Relaxed surfaces of La6MoO12 (R-3)

Miller indices refer to the conventional cell with roughly a = 10.3 Å, c = 9.9 Å. A slab's termination, or an adsorbate's site, needn't be the most stable one. Unless it was free, the lattice is the bulk crystal's, which may come from another functional.

A (3-1-21) slab (24 La, 4 Mo and 48 O atoms), relaxed in r2SCAN:
76
Lattice="6.8039 0 0 -2.9467 14.0019 0 0 0 27.8169" pbc="T T F"
O 2.814 11.77 8.087
O 2.52 7.621 8.228
O -0.721 9.915 8.199
O -0.762 13.713 8.387
La 3.751 9.688 8.745
O 1.834 4.031 8.78
O -0.409 5.477 8.79
La 0.627 11.786 8.78
La 3.769 5.924 8.962
La 3.14 1.629 9.131
La 0.325 8.068 9.11
La 3.95 13.409 9.309
O 5.107 3.323 9.35
Mo 0.132 3.851 9.483
O 0.601 1.968 9.689
O 1.702 13.876 9.803
O 4.801 7.825 9.851
O 1.592 9.93 10.008
O -2.253 11.33 10.592
O 3.43 5.744 11.214
O 0.214 4.19 11.251
O 3.237 1.776 11.399
O 0.277 7.742 11.515
O -2.534 13.671 11.85
La 4.456 3.796 12.106
O -0.156 12.26 12.082
La 4.802 7.605 12.22
La 1.766 13.92 12.19
La 1.211 9.806 12.316
La 1.106 2 12.375
Mo -1.924 11.788 12.371
La 1.371 5.996 12.619
O -1.435 10.029 12.838
O 2.891 11.592 12.797
O 5.636 2.038 13.072
O 2.664 7.966 13.094
O 2.438 3.903 13.279
O -1.134 5.569 13.487
O -1.813 12.216 14.33
O 1.419 13.882 14.538
O 1.168 1.745 14.745
O 1.193 9.819 14.722
O 0.967 6.194 15.02
O -1.512 7.757 14.979
La 2.486 11.789 15.198
La 5.698 1.784 15.442
Mo -1.023 5.998 15.445
La 2.646 7.98 15.501
La 2.092 3.865 15.627
La -0.945 10.18 15.597
O 4.013 5.526 15.735
La -0.598 13.99 15.711
O -0.412 4.114 15.967
O 3.58 10.043 16.302
O 3.567 2.007 16.418
O 0.427 12.042 16.603
O 3.643 13.595 16.566
O -0.694 6.456 17.224
O 2.265 7.855 17.809
O 2.155 3.91 18.014
O -0.944 9.961 17.966
O 6.203 1.815 18.128
Mo 3.725 13.935 18.334
O 1.697 0.461 18.467
La -0.093 4.377 18.508
La 3.664 2.155 18.686
La 3.532 9.717 18.707
La 0.088 11.862 18.855
La 3.23 6 19.037
O -2.537 12.308 19.026
O 2.023 13.755 19.037
La 0.106 8.097 19.072
O 4.62 4.073 19.43
O 4.578 7.87 19.618
O 1.338 10.165 19.588
O 1.043 6.015 19.73

A (41-50) slab (36 La, 6 Mo and 72 O atoms), relaxed in r2SCAN:
114
Lattice="9.9389 0 0 3.313 15.7234 0 0 0 26.4718" pbc="T T F"
O 8.724 9.019 7.866
O 10.93 11.088 7.863
O 8.717 1.51 8.112
O 9.105 14.486 8.129
La 10.062 3.451 8.206
La 2.943 5.894 8.237
La 6.42 0.972 8.29
O 2.501 3.669 8.261
O 10.592 5.811 8.292
O 4.239 7.88 8.307
La 3.704 12.516 8.347
O 4.377 14.627 8.252
O 4.12 0.979 8.527
O 5.963 12.302 8.523
La 6.441 7.579 8.578
La 6.711 14.545 8.666
Mo 9.86 10.025 8.753
O 5.655 5.293 9.049
O 8.323 4.359 9.677
La 9.705 0.18 9.849
O 10.847 9.007 9.847
O 8.945 11.052 9.897
La 3.174 2.371 10.015
La 10.03 13.49 9.972
O 0.784 2.38 10.073
O 12.411 13.469 10.053
O 7.207 0.04 10.226
O 5.842 2.922 10.192
O 5.945 8.984 10.245
O 4.02 11.106 10.232
Mo 6.671 4.562 10.45
O 2.59 6.607 10.375
La 9.957 6.59 10.406
O 7.539 6.657 10.379
La 3.551 8.825 10.465
La 6.416 11.361 10.568
O 7.662 13.716 10.916
O 5.574 15.418 10.925
O 5.667 5.43 11.834
O 7.561 3.7 12.045
O 2.669 3.342 12.115
La 3.07 12.192 12.119
O 10.572 12.431 12.068
O 9.191 1.021 12.165
La 6.814 1.353 12.195
O 4.454 0.386 12.317
La 10.069 3.215 12.323
O 10.679 5.468 12.297
La 6.827 7.891 12.266
O 5.513 12.985 12.309
Mo 6.576 14.637 12.262
O 9.268 7.919 12.364
La 9.866 10.148 12.377
O 7.417 10.213 12.417
La 3.139 5.693 12.509
O 2.346 9.871 12.616
O 4.338 8.101 12.749
O 5.6 15.485 13.722
O 7.593 13.714 13.855
La 3.487 2.169 13.963
La 6.496 4.647 14.149
La 10.012 13.437 14.095
O 12.461 13.372 14.055
O 10.609 15.666 14.108
O 5.886 2.394 14.175
O 2.172 7.476 14.155
Mo 3.363 8.948 14.21
O 4.426 10.6 14.163
La 13.051 15.694 14.206
La 9.751 6.508 14.277
O 7.374 6.841 14.307
O 9.004 4.162 14.427
O 3.957 4.52 14.357
O 9.306 11.154 14.404
La 6.869 11.393 14.353
O 0.959 2.431 14.638
O 4.365 8.167 15.546
O 2.277 9.869 15.556
La 3.523 12.225 15.904
Mo 9.893 3.3 16.022
La 6.388 14.76 16.007
O 9.026 1.205 16.093
O 4.036 1.255 16.096
La 6.608 1.272 16.066
O 9.358 7.822 16.245
O 5.919 12.479 16.24
O 3.994 14.601 16.226
O 10.723 4.94 16.28
O 5.842 5.482 16.399
O 7.467 10.116 16.419
La 3.452 5.491 16.457
La 9.848 10.095 16.5
La 6.86 7.682 16.623
O 10.933 12.533 16.575
O 9.031 14.578 16.624
O 8.242 3.503 16.795
O 0.971 2.569 17.423
Mo 10.017 13.56 17.719
La 3.228 9.04 17.806
La 0.185 0.283 17.894
O 2.506 6.883 17.945
O 3.975 11.283 17.949
La 6.235 11.069 18.125
La 3.683 1.967 18.235
O 5.973 2.05 18.18
O 4.125 4.193 18.211
La 10.145 6.89 18.182
O 5.562 8.958 18.22
O 5.7 15.705 18.165
La 6.503 4.41 18.266
O 10.773 9.099 18.343
O 7.848 6.351 18.36
O 8.948 12.497 18.609
O 11.154 14.566 18.605
